Relaxed structures: Im-3m Na(111) on R-3m PtTe(0001)

4 cells of Na(111) on 9 of PtTe(0001), with [1-10] along [1-210]; the film is strained by +0.4% and +0.4% in the plane and +0.1% along its normal. The learned potential PET-MAD placed the film on the substrate, for up to three pairs of terminations. DFT then relaxed up to 6 Å on each side of the interface, with the rest of the substrate held and the rest of the film rigid, and the same atoms of each slab alone.

The interface (Na40Pt36Te36), relaxed in r2SCAN+rVV10:
112
Lattice="11.8799 0 0 -5.94 10.2883 0 0 0 35.84" pbc="T T F"
Te 1.974 3.427 6.527
Te 5.934 3.427 6.527
Te 9.894 3.427 6.527
Te -0.006 6.856 6.527
Te 3.954 6.856 6.527
Te 7.914 6.856 6.527
Te -1.986 10.286 6.527
Te 1.974 10.286 6.527
Te 5.934 10.286 6.527
Pt -0.005 2.284 7.761
Pt 3.955 2.284 7.761
Pt 7.915 2.284 7.761
Pt -1.985 5.713 7.761
Pt 1.975 5.713 7.761
Pt 5.935 5.713 7.761
Pt -3.965 9.143 7.761
Pt -0.005 9.143 7.761
Pt 3.955 9.143 7.761
Pt 1.976 1.142 9.249
Pt 5.936 1.142 9.249
Pt 9.896 1.142 9.249
Pt -0.004 4.571 9.249
Pt 3.956 4.571 9.249
Pt 7.916 4.571 9.249
Pt -1.984 8.001 9.249
Pt 1.976 8.001 9.249
Pt 5.936 8.001 9.249
Te 3.956 0 10.502
Te 7.916 0 10.502
Te 11.876 0 10.502
Te 1.976 3.43 10.502
Te 5.936 3.43 10.502
Te 9.896 3.43 10.502
Te -0.004 6.859 10.502
Te 3.956 6.859 10.502
Te 7.916 6.859 10.502
Te -0.008 2.285 13.219
Te 3.956 2.301 13.246
Te 7.921 2.285 13.224
Te -1.982 5.692 13.235
Te 1.988 5.711 13.244
Te 5.924 5.712 13.242
Te -3.986 9.161 13.234
Te 0.021 9.159 13.231
Te 3.957 9.155 13.22
Pt -1.982 8.005 14.434
Pt 9.899 1.146 14.481
Pt 1.976 1.163 14.487
Pt 5.939 1.161 14.485
Pt 0.013 4.562 14.485
Pt 3.958 4.574 14.515
Pt 7.902 4.565 14.484
Pt 1.995 7.998 14.484
Pt 5.921 7.995 14.485
Pt -1.974 3.443 15.947
Pt -3.94 6.863 15.903
Pt -0.003 6.861 15.904
Pt -5.918 10.274 15.947
Pt -1.974 10.272 15.906
Pt 1.977 10.278 15.947
Pt 2.018 3.443 16.003
Pt 5.917 3.441 15.999
Pt 3.966 6.821 16.001
Te 0.012 2.284 17.158
Te 7.924 2.286 17.166
Te -1.97 5.76 17.186
Te -3.91 9.116 17.192
Te -0.027 9.118 17.177
Te 3.97 9.133 17.165
Te 3.971 2.187 17.281
Te 1.909 5.756 17.279
Te 6.032 5.755 17.268
Na 3.986 4.575 19.033
Na -1.965 3.552 19.185
Na -5.827 10.235 19.185
Na 1.877 10.219 19.183
Na -1.937 8.019 19.411
Na 6.587 3.046 19.803
Na 1.371 3.085 19.75
Na 3.957 7.593 19.797
Na 7.14 6.405 20.432
Na 3.944 0.949 20.538
Na 0.821 6.378 20.535
Na 9.9 1.146 21.575
Na 3.965 4.586 22.422
Na -1.999 4.729 22.408
Na -4.835 9.616 22.406
Na 0.856 9.642 22.404
Na 0.967 2.849 23.366
Na 6.939 2.843 23.419
Na -1.98 8.005 23.414
Na 3.937 8.026 23.405
Na 3.952 1.143 24.732
Na 9.892 1.143 24.732
Na 0.982 6.287 24.732
Na 6.922 6.287 24.732
Na -1.988 4.573 25.976
Na 3.952 4.573 25.976
Na -4.958 9.717 25.976
Na 0.982 9.717 25.976
Na 0.984 2.86 27.283
Na 6.924 2.86 27.283
Na -1.986 8.004 27.283
Na 3.954 8.004 27.283
Na 3.955 1.149 28.263
Na 9.895 1.149 28.263
Na 0.985 6.293 28.263
Na 6.925 6.293 28.263
Na -1.977 4.575 29.438
Na 3.963 4.575 29.438
Na -4.947 9.72 29.438
Na 0.993 9.72 29.438

The strained slab of Im-3m Na(111) alone (Na40), relaxed in r2SCAN+rVV10:
40
Lattice="11.8799 0 0 -5.94 10.2883 0 0 0 24" pbc="T T F"
Na -1.842 4.502 6.73
Na 1.025 9.674 6.728
Na -5.039 9.899 6.731
Na 3.762 4.54 6.761
Na 6.894 2.908 7.898
Na -2.037 8.028 7.923
Na 3.983 7.986 8.017
Na 0.959 2.873 8.197
Na 3.969 1.134 8.918
Na 9.825 1.144 8.897
Na 0.959 6.328 8.918
Na 6.935 6.285 8.875
Na -1.994 4.575 10.231
Na 3.949 4.58 10.25
Na -4.985 9.719 10.238
Na 0.973 9.706 10.243
Na 6.917 2.854 11.49
Na -1.993 8.005 11.498
Na 3.946 8 11.544
Na 0.973 2.842 11.607
Na 3.949 1.143 12.567
Na 9.889 1.143 12.567
Na 0.979 6.287 12.567
Na 6.919 6.287 12.567
Na -1.991 4.573 13.811
Na 3.949 4.573 13.811
Na -4.961 9.717 13.811
Na 0.979 9.717 13.811
Na 0.981 2.86 15.118
Na 6.921 2.86 15.118
Na -1.989 8.004 15.118
Na 3.951 8.004 15.118
Na 3.951 1.148 16.098
Na 9.892 1.148 16.098
Na 0.982 6.293 16.098
Na 6.921 6.293 16.098
Na -1.98 4.575 17.272
Na 3.96 4.575 17.272
Na -4.95 9.719 17.272
Na 0.99 9.719 17.272
